Relaxed structures from a DFT study of Ti(C6H6)2 adsorbed on Si-terminated C54-TiSi2(111) precovered with 17.6 Si per nm²

They can include metastable forms and reference structures, such as a clean host or a free molecule. Learned potentials proposed many of the starting structures, and made any amorphous part.

A slab (C12H12Si96Ti33, net moment 0.9 μB), relaxed in rev-vdW-DF2 with the first 40 atoms held:
153
Lattice="13.9682 0 0 -5.9337 13.0041 0 0 0 27.5" pbc="T T F"
Si 10.981 0.555 6
Si 1.509 2.181 6
Si 6.006 3.806 6
Si 10.502 5.432 6
Si 1.03 7.057 6
Si 5.526 8.683 6
Si -3.946 10.308 6
Si 0.551 11.934 6
Si 8.08 1.548 6.934
Si -1.392 3.174 6.934
Si 3.104 4.799 6.934
Si 7.601 6.425 6.934
Si -1.871 8.05 6.934
Si 2.625 9.676 6.934
Si 7.122 11.301 6.934
Si -2.35 12.927 6.934
Ti 13.449 0.798 7.256
Ti 3.977 2.423 7.256
Ti 8.473 4.049 7.256
Ti -0.999 5.674 7.256
Ti 3.498 7.3 7.256
Ti 7.994 8.925 7.256
Ti -1.478 10.551 7.256
Ti 3.019 12.176 7.256
Ti 6.051 0.165 8.19
Ti 10.548 1.791 8.19
Ti 1.076 3.416 8.19
Ti 5.572 5.042 8.19
Ti 10.068 6.667 8.19
Ti 0.597 8.293 8.19
Ti 5.093 9.918 8.19
Ti -4.379 11.544 8.19
Si 1.948 1.04 8.512
Si 6.445 2.666 8.512
Si 10.941 4.291 8.512
Si 1.469 5.917 8.512
Si 5.965 7.542 8.512
Si -3.506 9.168 8.512
Si 0.99 10.793 8.512
Si 5.486 12.419 8.512
Si 8.517 0.441 9.422
Si 13 2.068 9.429
Si 3.536 3.683 9.425
Si 8.027 5.314 9.428
Si -1.433 6.944 9.422
Si 3.044 8.573 9.439
Si 7.549 10.187 9.423
Si -1.923 11.813 9.43
Si 4.313 1.291 9.701
Si 8.807 2.93 9.687
Si -0.661 4.553 9.699
Si 3.828 6.178 9.706
Si 8.329 7.797 9.703
Si -1.145 9.438 9.684
Si 3.357 11.057 9.712
Si 7.85 12.682 9.696
Si 10.933 0.629 10.64
Si 1.433 2.235 10.635
Si 5.927 3.869 10.623
Si 10.438 5.495 10.639
Si 0.988 7.131 10.642
Si 5.447 8.74 10.634
Si -4.025 10.368 10.631
Si 0.5 11.993 10.652
Ti 6.799 1.488 10.981
Ti 11.306 3.129 11.02
Ti 1.834 4.723 10.991
Ti 6.322 6.361 11.011
Ti -3.159 7.991 10.978
Ti 5.85 11.23 10.997
Ti -3.625 12.855 11.014
Ti 1.36 9.633 11.063
Ti 13.374 0.899 11.948
Ti 3.888 2.486 11.944
Ti 8.406 4.132 11.938
Ti -1.04 5.783 11.948
Ti 7.895 8.997 11.949
Ti 3.41 7.397 11.969
Ti -1.557 10.624 11.953
Ti 2.965 12.288 11.967
Si 9.25 1.807 12.121
Si -0.189 3.434 12.149
Si -0.708 8.301 12.087
Si 8.279 11.538 12.144
Si 4.787 0.152 12.15
Si 4.269 5.037 12.162
Si 8.779 6.662 12.159
Si 3.833 9.937 12.168
Si 6.443 2.785 13.099
Si -3.528 9.252 13.132
Si 5.58 12.524 13.144
Si 1.903 1.089 13.183
Si 11.048 4.413 13.209
Si 1.52 5.971 13.155
Si 5.958 7.612 13.176
Si -2.839 6.877 13.334
Si 1.089 10.928 13.266
Si 7.128 0.413 13.41
Si 11.582 2.014 13.41
Si 2.099 3.557 13.377
Si 6.643 5.238 13.388
Si 6.109 10.101 13.408
Si -3.33 11.715 13.391
Si 1.606 8.483 13.463
Si 9.601 0.866 14.441
Si 4.573 3.794 14.388
Si 9.131 5.396 14.438
Si -0.43 7.351 14.359
Si 4.007 8.702 14.412
Si 8.55 10.37 14.386
Si 3.575 11.458 14.443
Si -0.877 11.844 14.374
Si 4.303 1.321 14.479
Si -0.105 2.314 14.461
Si 8.55 3.064 14.478
Si -0.506 4.967 14.509
Si 3.827 6.284 14.513
Si 8.327 7.918 14.478
Si 7.887 12.915 14.516
Si -1.509 9.523 14.58
Si 6.644 1.722 15.373
Si 11.69 3.46 15.438
Si 1.877 4.795 15.37
Si 6.345 6.509 15.385
Si -3.314 7.967 15.396
Si 1.981 9.924 15.447
Si 5.92 11.433 15.38
Si -3.626 12.981 15.393
H 1.464 7.258 16.261
H 1.141 12.353 16.322
C 1.495 7.574 17.304
H 3.675 7.723 17.326
C 1.211 12.008 17.354
H 3.394 12.143 17.387
H -0.662 7.564 17.493
H -0.928 11.726 17.529
C 2.758 7.849 17.902
C 0.29 7.747 17.995
C 0.037 11.664 18.037
C 2.498 11.89 17.955
Ti 1.47 9.793 18.152
C 0.33 8.198 19.342
C 2.796 8.205 19.266
C 2.579 11.511 19.311
C 0.131 11.197 19.374
H 3.753 8.379 19.76
H 3.548 11.451 19.806
H -0.592 8.324 19.906
H -0.767 10.939 19.931
C 1.592 8.345 19.986
C 1.401 11.199 20.022
H 1.626 8.616 21.04
H 1.468 10.911 21.069

A slab (C12H12Si96Ti33, net moment 0.9 μB), relaxed in rev-vdW-DF2 with the first 40 atoms held:
153
Lattice="13.9682 0 0 -5.9337 13.0041 0 0 0 27.5" pbc="T T F"
Si 10.981 0.555 6
Si 1.509 2.181 6
Si 6.006 3.806 6
Si 10.502 5.432 6
Si 1.03 7.057 6
Si 5.526 8.683 6
Si -3.946 10.308 6
Si 0.551 11.934 6
Si 8.08 1.548 6.934
Si -1.392 3.174 6.934
Si 3.104 4.799 6.934
Si 7.601 6.425 6.934
Si -1.871 8.05 6.934
Si 2.625 9.676 6.934
Si 7.122 11.301 6.934
Si -2.35 12.927 6.934
Ti 13.449 0.798 7.256
Ti 3.977 2.423 7.256
Ti 8.473 4.049 7.256
Ti -0.999 5.674 7.256
Ti 3.498 7.3 7.256
Ti 7.994 8.925 7.256
Ti -1.478 10.551 7.256
Ti 3.019 12.176 7.256
Ti 6.051 0.165 8.19
Ti 10.548 1.791 8.19
Ti 1.076 3.416 8.19
Ti 5.572 5.042 8.19
Ti 10.068 6.667 8.19
Ti 0.597 8.293 8.19
Ti 5.093 9.918 8.19
Ti -4.379 11.544 8.19
Si 1.948 1.04 8.512
Si 6.445 2.666 8.512
Si 10.941 4.291 8.512
Si 1.469 5.917 8.512
Si 5.965 7.542 8.512
Si -3.506 9.168 8.512
Si 0.99 10.793 8.512
Si 5.486 12.419 8.512
Si 8.518 0.442 9.422
Si 12.995 2.071 9.439
Si 3.531 3.685 9.423
Si 8.028 5.311 9.43
Si -1.434 6.943 9.423
Si 3.048 8.57 9.429
Si 7.553 10.185 9.425
Si -1.924 11.816 9.428
Si 4.311 1.295 9.703
Si 8.806 2.936 9.684
Si -0.66 4.555 9.713
Si 3.832 6.179 9.696
Si 8.33 7.793 9.701
Si -1.144 9.432 9.687
Si 3.356 11.055 9.699
Si 7.846 12.68 9.706
Si 10.939 0.629 10.642
Si 1.429 2.238 10.635
Si 5.925 3.866 10.631
Si 0.982 7.13 10.64
Si 5.449 8.737 10.635
Si -4.024 10.371 10.623
Si 0.487 11.997 10.639
Si 10.451 5.491 10.651
Ti 6.792 1.489 10.978
Ti 1.832 4.728 10.998
Ti 6.325 6.353 11.013
Ti -3.152 7.99 10.981
Ti 1.354 9.631 11.02
Ti 5.851 11.225 10.991
Ti -3.63 12.863 11.012
Ti 11.31 3.131 11.062
Ti 3.878 2.495 11.949
Ti 3.423 7.401 11.949
Ti 7.904 8.988 11.944
Ti -1.545 10.634 11.938
Ti 2.977 12.285 11.948
Ti 13.361 0.895 11.969
Ti 8.394 4.122 11.953
Ti -1.052 5.786 11.969
Si 9.242 1.798 12.084
Si 4.262 5.035 12.145
Si 8.803 6.654 12.149
Si -0.701 8.308 12.121
Si 3.828 9.935 12.149
Si 4.761 0.16 12.159
Si -0.184 3.434 12.171
Si 8.287 11.539 12.162
Si 6.425 2.75 13.132
Si 1.561 6.021 13.146
Si -3.508 9.287 13.099
Si 1.938 1.11 13.177
Si 5.919 7.591 13.182
Si 1.097 10.915 13.209
Si 5.537 12.473 13.155
Si 7.111 0.375 13.334
Si 11.038 4.426 13.265
Si 2.092 3.598 13.409
Si 6.62 5.213 13.389
Si -2.824 6.915 13.41
Si 1.631 8.516 13.41
Si 6.115 10.058 13.376
Si -3.308 11.74 13.389
Si 11.556 1.98 13.461
Si 9.521 0.846 14.353
Si -0.014 2.2 14.417
Si 4.535 3.867 14.386
Si -0.446 4.953 14.448
Si 9.072 5.342 14.371
Si -0.352 7.366 14.44
Si 8.59 10.296 14.388
Si -0.819 11.897 14.438
Si 4.31 1.414 14.478
Si 3.87 6.412 14.517
Si 8.32 7.823 14.478
Si 3.912 8.815 14.462
Si -1.401 9.565 14.478
Si 3.51 11.466 14.509
Si 7.845 12.786 14.515
Si 8.444 3.019 14.582
Si 2.327 0.006 15.386
Si 6.637 1.465 15.395
Si 11.92 3.422 15.447
Si 1.901 4.93 15.381
Si 6.326 6.478 15.393
Si -3.308 8.225 15.373
Si 1.737 9.961 15.439
Si 5.894 11.295 15.369
H 11.426 0.753 16.255
H 11.109 5.857 16.323
C 11.428 1.067 17.298
H 9.267 1.05 17.431
H -0.362 1.226 17.375
C 11.153 5.505 17.354
H -0.633 5.618 17.436
H 9.008 5.243 17.479
C 12.674 1.347 17.928
C 10.205 1.236 17.957
C 9.96 5.17 18.008
C -1.543 5.371 17.982
Ti 11.374 3.286 18.148
C 10.207 1.685 19.305
C 12.674 1.7 19.294
C 10.02 4.696 19.345
C -1.498 4.987 19.339
H 9.27 1.807 19.845
H -0.352 1.877 19.814
H 9.106 4.443 19.88
H -0.541 4.915 19.856
C 11.45 1.833 19.983
C 11.273 4.686 20.022
H 11.457 2.101 21.038
H 11.314 4.394 21.07

A slab (C12H12Si96Ti33, net moment 0.9 μB), relaxed in rev-vdW-DF2 with the first 40 atoms held:
153
Lattice="13.9682 0 0 -5.9337 13.0041 0 0 0 27.5" pbc="T T F"
Si 10.981 0.555 6
Si 1.509 2.181 6
Si 6.006 3.806 6
Si 10.502 5.432 6
Si 1.03 7.057 6
Si 5.526 8.683 6
Si -3.946 10.308 6
Si 0.551 11.934 6
Si 8.08 1.548 6.934
Si -1.392 3.174 6.934
Si 3.104 4.799 6.934
Si 7.601 6.425 6.934
Si -1.871 8.05 6.934
Si 2.625 9.676 6.934
Si 7.122 11.301 6.934
Si -2.35 12.927 6.934
Ti 13.449 0.798 7.256
Ti 3.977 2.423 7.256
Ti 8.473 4.049 7.256
Ti -0.999 5.674 7.256
Ti 3.498 7.3 7.256
Ti 7.994 8.925 7.256
Ti -1.478 10.551 7.256
Ti 3.019 12.176 7.256
Ti 6.051 0.165 8.19
Ti 10.548 1.791 8.19
Ti 1.076 3.416 8.19
Ti 5.572 5.042 8.19
Ti 10.068 6.667 8.19
Ti 0.597 8.293 8.19
Ti 5.093 9.918 8.19
Ti -4.379 11.544 8.19
Si 1.948 1.04 8.512
Si 6.445 2.666 8.512
Si 10.941 4.291 8.512
Si 1.469 5.917 8.512
Si 5.965 7.542 8.512
Si -3.506 9.168 8.512
Si 0.99 10.793 8.512
Si 5.486 12.419 8.512
Si 8.516 0.44 9.423
Si 12.996 2.073 9.432
Si 3.537 3.685 9.428
Si 8.01 5.319 9.435
Si -1.435 6.94 9.413
Si 3.047 8.57 9.433
Si 7.561 10.189 9.411
Si -1.914 11.816 9.422
Si 4.314 1.296 9.711
Si 8.804 2.935 9.694
Si -0.668 4.554 9.702
Si 3.824 6.183 9.695
Si 8.33 7.798 9.694
Si -1.143 9.43 9.677
Si 3.36 11.055 9.712
Si 7.848 12.689 9.684
Si 10.927 0.629 10.644
Si 1.425 2.238 10.635
Si 5.931 3.873 10.637
Si 10.431 5.488 10.634
Si 0.965 7.133 10.639
Si -4.003 10.38 10.617
Si 5.465 8.728 10.656
Si 0.503 11.977 10.667
Ti 6.796 1.484 10.978
Ti 11.293 3.128 11.037
Ti 1.811 4.726 10.984
Ti -3.148 7.986 10.961
Ti 5.864 11.235 10.965
Ti -3.605 12.863 11.02
Ti 6.328 6.365 11.065
Ti 1.391 9.605 11.08
Ti 13.362 0.917 11.937
Ti 3.358 7.39 11.949
Ti 7.954 9.026 11.929
Ti -1.567 10.636 11.912
Ti 3.884 2.505 11.971
Ti 8.367 4.117 11.962
Ti -1.087 5.796 11.954
Ti 2.993 12.249 11.99
Si 9.233 1.786 12.118
Si -0.209 3.446 12.138
Si 4.229 5.046 12.139
Si 8.829 6.657 12.122
Si -0.724 8.31 12.103
Si 8.304 11.571 12.098
Si 4.787 0.159 12.165
Si 3.888 9.901 12.178
Si 6.421 2.72 13.137
Si 1.424 6.006 13.114
Si -3.516 9.287 13.069
Si 5.588 12.519 13.116
Si 1.898 1.109 13.175
Si 11.048 4.405 13.246
Si 1.018 10.906 13.191
Si 6.33 7.622 13.305
Si 6.168 10.153 13.343
Si 7.144 0.374 13.353
Si 11.563 2.003 13.427
Si 2.055 3.589 13.39
Si -2.913 6.892 13.361
Si -3.305 11.737 13.418
Si 6.588 5.213 13.455
Si 1.666 8.573 13.658
Si 4.346 8.455 14.244
Si 9.598 0.879 14.448
Si 4.583 3.963 14.399
Si 9.043 5.305 14.356
Si 3.515 6.189 14.416
Si -0.367 7.412 14.411
Si -1.476 9.56 14.426
Si 8.553 10.532 14.372
Si -0.818 11.865 14.431
Si 4.309 1.52 14.499
Si -0.127 2.371 14.451
Si -0.58 5.036 14.504
Si 8.547 8.142 14.457
Si 3.619 11.485 14.486
Si 7.883 12.997 14.504
Si 8.419 2.983 14.617
Si 6.012 11.469 15.349
Si 2.34 0.068 15.393
Si 6.606 1.446 15.404
Si 1.714 4.807 15.406
Si -3.176 8.054 15.403
Si 11.73 3.463 15.467
Si 7.103 6.453 15.524
Si 2.805 9.507 15.672
H 0.913 11.34 16.389
H 5.41 8.921 16.918
H -0.2 9.151 16.907
H 3.94 6.889 17.027
C 0.982 10.925 17.397
C 0.333 9.689 17.692
C 4.821 8.729 17.815
C 3.988 7.568 17.88
H 2.209 12.554 18.116
Ti 2.583 9.427 18.348
C 1.703 11.623 18.374
H 5.522 10.507 18.822
C 4.898 9.616 18.895
C 0.333 9.208 19.016
H 2.661 6.38 19.112
C 3.275 7.279 19.054
H -0.19 8.283 19.261
C 1.774 11.091 19.69
C 1.028 9.918 20.014
C 3.336 8.178 20.142
C 4.125 9.366 20.054
H 2.309 11.63 20.469
H 4.181 10.043 20.904
H 1.029 9.548 21.038
H 2.79 7.957 21.057

A slab (C12H12Si96Ti33, net moment 0.8 μB), relaxed in rev-vdW-DF2 with the first 40 atoms held:
153
Lattice="13.9682 0 0 -5.9337 13.0041 0 0 0 27.5" pbc="T T F"
Si 10.981 0.555 6
Si 1.509 2.181 6
Si 6.006 3.806 6
Si 10.502 5.432 6
Si 1.03 7.057 6
Si 5.526 8.683 6
Si -3.946 10.308 6
Si 0.551 11.934 6
Si 8.08 1.548 6.934
Si -1.392 3.174 6.934
Si 3.104 4.799 6.934
Si 7.601 6.425 6.934
Si -1.871 8.05 6.934
Si 2.625 9.676 6.934
Si 7.122 11.301 6.934
Si -2.35 12.927 6.934
Ti 13.449 0.798 7.256
Ti 3.977 2.423 7.256
Ti 8.473 4.049 7.256
Ti -0.999 5.674 7.256
Ti 3.498 7.3 7.256
Ti 7.994 8.925 7.256
Ti -1.478 10.551 7.256
Ti 3.019 12.176 7.256
Ti 6.051 0.165 8.19
Ti 10.548 1.791 8.19
Ti 1.076 3.416 8.19
Ti 5.572 5.042 8.19
Ti 10.068 6.667 8.19
Ti 0.597 8.293 8.19
Ti 5.093 9.918 8.19
Ti -4.379 11.544 8.19
Si 1.948 1.04 8.512
Si 6.445 2.666 8.512
Si 10.941 4.291 8.512
Si 1.469 5.917 8.512
Si 5.965 7.542 8.512
Si -3.506 9.168 8.512
Si 0.99 10.793 8.512
Si 5.486 12.419 8.512
Si 8.517 0.44 9.422
Si 13.003 2.067 9.432
Si 3.535 3.685 9.426
Si 8.026 5.309 9.428
Si -1.434 6.944 9.423
Si 3.051 8.57 9.428
Si 7.552 10.187 9.426
Si -1.933 11.817 9.437
Si 4.314 1.293 9.713
Si 8.807 2.931 9.688
Si -0.66 4.551 9.697
Si 3.834 6.178 9.698
Si 8.328 7.792 9.706
Si -1.147 9.436 9.691
Si 3.358 11.054 9.696
Si 7.85 12.683 9.704
Si 10.936 0.624 10.637
Si 1.443 2.238 10.639
Si 5.929 3.867 10.634
Si 10.436 5.495 10.638
Si 0.982 7.132 10.628
Si 5.451 8.737 10.636
Si -4.023 10.374 10.637
Si 0.484 11.997 10.638
Ti 6.795 1.489 10.981
Ti 11.302 3.126 11.015
Ti 1.835 4.731 11.001
Ti 6.329 6.353 11.012
Ti -3.16 7.995 10.974
Ti 1.35 9.633 11.012
Ti 5.848 11.225 11.001
Ti -3.623 12.863 11.061
Ti 8.401 4.121 11.949
Ti -1.035 5.777 11.936
Ti 3.425 7.405 11.946
Ti 7.897 8.992 11.948
Ti 2.979 12.281 11.939
Ti 13.376 0.896 11.972
Ti 3.884 2.497 11.957
Ti -1.557 10.626 11.954
Si 9.245 1.795 12.123
Si -0.182 3.436 12.143
Si -0.706 8.3 12.124
Si 3.82 9.935 12.144
Si 4.777 0.155 12.184
Si 4.274 5.041 12.15
Si 8.785 6.655 12.174
Si 8.278 11.533 12.153
Si 6.425 2.757 13.129
Si 1.55 6.037 13.135
Si -3.535 9.246 13.141
Si 1.892 1.155 13.207
Si 11.038 4.409 13.196
Si 5.924 7.589 13.179
Si 1.093 10.918 13.193
Si 5.566 12.495 13.163
Si 7.138 0.38 13.341
Si -2.814 6.872 13.311
Si 11.557 1.997 13.401
Si 2.111 3.625 13.439
Si 6.651 5.225 13.402
Si 1.623 8.521 13.396
Si 6.082 10.06 13.41
Si -3.317 11.713 13.441
Si 8.489 10.321 14.345
Si 9.607 0.832 14.427
Si -0.131 2.27 14.402
Si 4.537 3.876 14.395
Si -0.331 7.28 14.417
Si -0.804 11.813 14.448
Si 4.38 1.402 14.451
Si 8.49 2.997 14.521
Si -0.536 4.858 14.45
Si 9.144 5.316 14.469
Si 3.909 6.437 14.515
Si 8.359 7.88 14.5
Si 3.9 8.829 14.454
Si -1.432 9.467 14.483
Si 3.474 11.435 14.466
Si 7.868 12.861 14.575
Si 2.393 0.073 15.373
Si 6.689 1.462 15.399
Si 11.655 3.429 15.426
Si 1.848 5.06 15.361
Si 6.365 6.503 15.397
Si -3.249 7.899 15.379
Si 1.723 9.939 15.43
Si 5.857 11.4 15.383
H 1.856 2.565 16.297
H -3.605 10.44 16.294
C 1.95 2.221 17.328
H 4.133 2.356 17.313
C -3.58 10.785 17.327
H -1.41 11.042 17.328
H -0.183 1.926 17.546
H 8.234 10.703 17.523
C 3.249 2.104 17.9
C -2.329 11.133 17.908
C 0.791 1.875 18.036
C -4.789 10.927 18.021
Ti 2.233 0.014 18.151
C 3.355 1.746 19.262
C -2.302 11.509 19.27
C 0.912 1.419 19.377
C -4.764 11.4 19.363
H 4.334 1.692 19.739
H -1.352 11.733 19.757
H 8.28 11.494 19.931
H 0.025 1.162 19.954
C 2.192 1.444 20.002
C -3.506 11.597 19.999
H -3.475 11.881 21.05
H 2.282 1.171 21.052
